Relaxed structures: R3m MoS2(0001) on P63/mmc MoTe2(0001)

9 cells of MoS2(0001) on 7 of MoTe2(0001), with [11-20] along [5-4-10]; the film is strained by −1.6% and −1.6% in the plane and +1.2% along its normal. The learned potential PET-MAD placed the film on the substrate, for up to three pairs of terminations. DFT then relaxed up to 6 Å on each side of the interface, with the rest of the substrate held and the rest of the film rigid, and the same atoms of each slab alone.

The interface (64 Mo, 72 S and 56 Te atoms), relaxed in r2SCAN+rVV10:
192
Lattice="-1.7729 9.2123 0 -7.0916 -6.1415 0 0 0 64" pbc="T T F"
Te -7.097 -2.047 6.997
Te -3.551 -2.047 6.997
Te -5.324 1.024 6.997
Te -1.778 1.024 6.997
Te -7.097 4.094 6.997
Te -3.551 4.094 6.997
Te -1.778 7.165 6.997
Mo -7.099 -4.094 8.787
Mo -5.326 -1.023 8.787
Mo -1.78 -1.023 8.787
Mo -7.099 2.048 8.787
Mo -3.553 2.048 8.787
Mo -5.326 5.119 8.787
Mo -1.78 5.119 8.787
Te -7.098 -2.047 10.581
Te -3.552 -2.047 10.581
Te -5.325 1.023 10.581
Te -1.779 1.023 10.581
Te -7.098 4.094 10.581
Te -3.552 4.094 10.581
Te -1.779 7.165 10.581
Te -7.092 -4.094 14.059
Te -5.319 -1.024 14.059
Te -1.773 -1.024 14.059
Te -7.092 2.047 14.059
Te -3.546 2.047 14.059
Te -5.319 5.118 14.059
Te -1.773 5.118 14.059
Mo -7.092 -2.047 15.854
Mo -3.546 -2.047 15.854
Mo -5.319 1.024 15.854
Mo -1.773 1.024 15.854
Mo -7.092 4.094 15.854
Mo -3.546 4.094 15.854
Mo -1.773 7.165 15.854
Te -7.092 -4.094 17.649
Te -5.319 -1.024 17.649
Te -1.773 -1.024 17.649
Te -7.092 2.047 17.649
Te -3.546 2.047 17.649
Te -5.319 5.118 17.649
Te -1.773 5.118 17.649
Te -7.092 -2.047 21.178
Te -3.546 -2.047 21.178
Te -5.319 1.024 21.178
Te -1.773 1.024 21.178
Te -7.092 4.094 21.178
Te -3.546 4.094 21.178
Te -1.773 7.165 21.178
Mo -7.092 -4.094 22.974
Mo -5.319 -1.024 22.974
Mo -1.773 -1.024 22.974
Mo -7.092 2.047 22.974
Mo -3.546 2.047 22.974
Mo -5.319 5.118 22.974
Mo -1.773 5.118 22.974
Te -7.092 -2.047 24.769
Te -3.546 -2.047 24.769
Te -5.319 1.024 24.769
Te -1.773 1.024 24.769
Te -7.092 4.094 24.769
Te -3.546 4.094 24.769
Te -1.773 7.165 24.769
Te -7.078 -4.09 28.206
Te -5.306 -1.025 28.211
Te -1.765 -1.025 28.206
Te -7.077 2.044 28.204
Te -3.533 2.045 28.21
Te -5.308 5.118 28.209
Te -1.761 5.118 28.209
Mo -7.077 -2.046 30.004
Mo -3.536 -2.048 30.005
Mo -5.308 1.019 30.003
Mo -1.753 1.02 29.997
Mo -7.084 4.088 29.996
Mo -3.536 4.093 30
Mo -1.763 7.17 29.994
Te -7.073 -4.093 31.791
Te -5.305 -1.023 31.801
Te -1.759 -1.021 31.793
Te -7.083 2.044 31.792
Te -3.521 2.039 31.779
Te -5.32 5.107 31.785
Te -1.765 5.133 31.78
S -5.769 -2.678 35.283
S -3.409 -0.625 35.283
S -6.362 0.395 35.283
S -1.055 1.415 35.288
S -4.006 2.453 35.307
S -6.949 3.477 35.282
S -1.632 4.476 35.306
S -4.574 5.519 35.301
S -2.216 7.554 35.282
Mo -7.54 -3.023 36.864
Mo -5.18 -0.969 36.857
Mo -8.131 0.05 36.861
Mo -2.823 1.08 36.864
Mo -5.776 2.105 36.862
Mo -8.724 3.125 36.853
Mo -3.404 4.151 36.877
Mo -6.356 5.177 36.86
Mo -3.992 7.226 36.86
S -5.767 -2.675 38.429
S -3.409 -0.628 38.429
S -6.361 0.394 38.428
S -1.044 1.412 38.429
S -4.004 2.442 38.439
S -6.956 3.471 38.427
S -1.626 4.486 38.438
S -4.586 5.523 38.436
S -2.219 7.562 38.426
S -6.36 -4.385 41.543
S -3.996 -2.337 41.543
S -6.951 -1.314 41.543
S -1.632 -0.29 41.543
S -4.587 0.733 41.543
S -7.542 1.757 41.543
S -2.223 2.781 41.543
S -5.178 3.804 41.543
S -2.814 5.851 41.543
Mo -5.77 -2.679 43.112
Mo -3.406 -0.631 43.112
Mo -6.361 0.392 43.112
Mo -1.042 1.416 43.112
Mo -3.997 2.439 43.112
Mo -6.952 3.463 43.112
Mo -1.633 4.487 43.112
Mo -4.588 5.51 43.112
Mo -2.224 7.557 43.112
S -6.36 -4.383 44.68
S -3.996 -2.336 44.68
S -6.951 -1.313 44.68
S -1.632 -0.289 44.68
S -4.587 0.735 44.68
S -7.542 1.758 44.68
S -2.223 2.782 44.68
S -5.178 3.805 44.68
S -2.814 5.853 44.68
S -7.542 -3.02 47.818
S -5.178 -0.973 47.818
S -8.133 0.051 47.818
S -2.814 1.075 47.818
S -5.769 2.098 47.818
S -8.723 3.122 47.818
S -3.405 4.145 47.818
S -6.36 5.169 47.818
S -3.996 7.216 47.818
Mo -6.361 -4.385 49.387
Mo -3.997 -2.337 49.387
Mo -6.952 -1.314 49.387
Mo -1.633 -0.29 49.387
Mo -4.588 0.733 49.387
Mo -7.543 1.757 49.387
Mo -2.224 2.781 49.387
Mo -5.179 3.804 49.387
Mo -2.815 5.851 49.387
S -7.542 -3.018 50.955
S -5.178 -0.971 50.955
S -8.133 0.052 50.955
S -2.814 1.076 50.955
S -5.769 2.099 50.955
S -8.724 3.123 50.955
S -3.405 4.147 50.955
S -6.36 5.17 50.955
S -3.996 7.217 50.955
S -5.771 -2.67 53.991
S -3.407 -0.623 53.991
S -6.362 0.4 53.991
S -1.043 1.424 53.991
S -3.998 2.448 53.991
S -6.953 3.471 53.991
S -1.634 4.495 53.991
S -4.589 5.518 53.991
S -2.225 7.566 53.991
Mo -7.545 -3.013 55.559
Mo -5.181 -0.966 55.559
Mo -8.136 0.057 55.559
Mo -2.817 1.081 55.559
Mo -5.772 2.105 55.559
Mo -8.727 3.128 55.559
Mo -3.408 4.152 55.559
Mo -6.363 5.175 55.559
Mo -3.999 7.222 55.559
S -5.771 -2.671 57.127
S -3.407 -0.623 57.127
S -6.362 0.4 57.127
S -1.043 1.424 57.127
S -3.998 2.447 57.127
S -6.953 3.471 57.127
S -1.634 4.495 57.127
S -4.589 5.518 57.127
S -2.225 7.565 57.127

The strained slab of R3m MoS2(0001) alone (36 Mo and 72 S atoms), relaxed in r2SCAN+rVV10:
108
Lattice="-1.7729 9.2123 0 -7.0916 -6.1415 0 0 0 35.84" pbc="T T F"
S -5.768 -2.677 7.041
S -3.403 -0.63 7.041
S -6.357 0.394 7.041
S -1.039 1.418 7.041
S -3.994 2.441 7.041
S -6.948 3.464 7.041
S -1.63 4.488 7.041
S -4.585 5.512 7.041
S -2.221 7.559 7.041
Mo -7.541 -3.02 8.609
Mo -5.177 -0.973 8.608
Mo -8.132 0.051 8.608
Mo -2.813 1.074 8.609
Mo -5.768 2.098 8.609
Mo -8.723 3.122 8.608
Mo -3.404 4.145 8.608
Mo -6.359 5.169 8.608
Mo -3.995 7.216 8.608
S -5.766 -2.678 10.175
S -3.403 -0.63 10.176
S -6.357 0.393 10.175
S -1.039 1.417 10.175
S -3.993 2.441 10.176
S -6.949 3.465 10.176
S -1.63 4.488 10.176
S -4.585 5.512 10.175
S -2.221 7.559 10.175
S -6.355 -4.378 13.216
S -3.991 -2.331 13.216
S -6.946 -1.307 13.216
S -1.627 -0.284 13.216
S -4.582 0.74 13.216
S -7.537 1.763 13.216
S -2.218 2.787 13.216
S -5.173 3.811 13.216
S -2.809 5.858 13.216
Mo -5.765 -2.672 14.784
Mo -3.401 -0.625 14.784
Mo -6.356 0.399 14.784
Mo -1.037 1.422 14.784
Mo -3.992 2.446 14.784
Mo -6.947 3.47 14.784
Mo -1.628 4.493 14.784
Mo -4.583 5.517 14.784
Mo -2.219 7.564 14.784
S -6.355 -4.377 16.352
S -3.991 -2.33 16.352
S -6.946 -1.306 16.352
S -1.627 -0.282 16.352
S -4.582 0.741 16.352
S -7.537 1.765 16.352
S -2.218 2.788 16.352
S -5.173 3.812 16.352
S -2.809 5.859 16.352
S -7.537 -3.013 19.49
S -5.173 -0.966 19.49
S -8.128 0.058 19.49
S -2.809 1.081 19.49
S -5.764 2.105 19.49
S -8.719 3.128 19.49
S -3.4 4.152 19.49
S -6.355 5.175 19.49
S -3.991 7.223 19.49
Mo -6.356 -4.378 21.059
Mo -3.992 -2.331 21.059
Mo -6.947 -1.307 21.059
Mo -1.628 -0.284 21.059
Mo -4.583 0.74 21.059
Mo -7.538 1.764 21.059
Mo -2.219 2.787 21.059
Mo -5.174 3.811 21.059
Mo -2.81 5.858 21.059
S -7.537 -3.012 22.627
S -5.173 -0.965 22.627
S -8.128 0.059 22.627
S -2.809 1.082 22.627
S -5.764 2.106 22.627
S -8.719 3.13 22.627
S -3.4 4.153 22.627
S -6.355 5.177 22.627
S -3.991 7.224 22.627
S -5.766 -2.664 25.663
S -3.402 -0.617 25.663
S -6.357 0.407 25.663
S -1.038 1.431 25.663
S -3.993 2.454 25.663
S -6.948 3.478 25.663
S -1.629 4.501 25.663
S -4.584 5.525 25.663
S -2.22 7.572 25.663
Mo -7.54 -3.007 27.231
Mo -5.176 -0.96 27.231
Mo -8.131 0.064 27.231
Mo -2.812 1.087 27.231
Mo -5.767 2.111 27.231
Mo -8.722 3.135 27.231
Mo -3.404 4.158 27.231
Mo -6.358 5.182 27.231
Mo -3.995 7.229 27.231
S -5.766 -2.664 28.799
S -3.402 -0.617 28.799
S -6.357 0.407 28.799
S -1.038 1.43 28.799
S -3.993 2.454 28.799
S -6.948 3.478 28.799
S -1.63 4.501 28.799
S -4.584 5.525 28.799
S -2.22 7.572 28.799
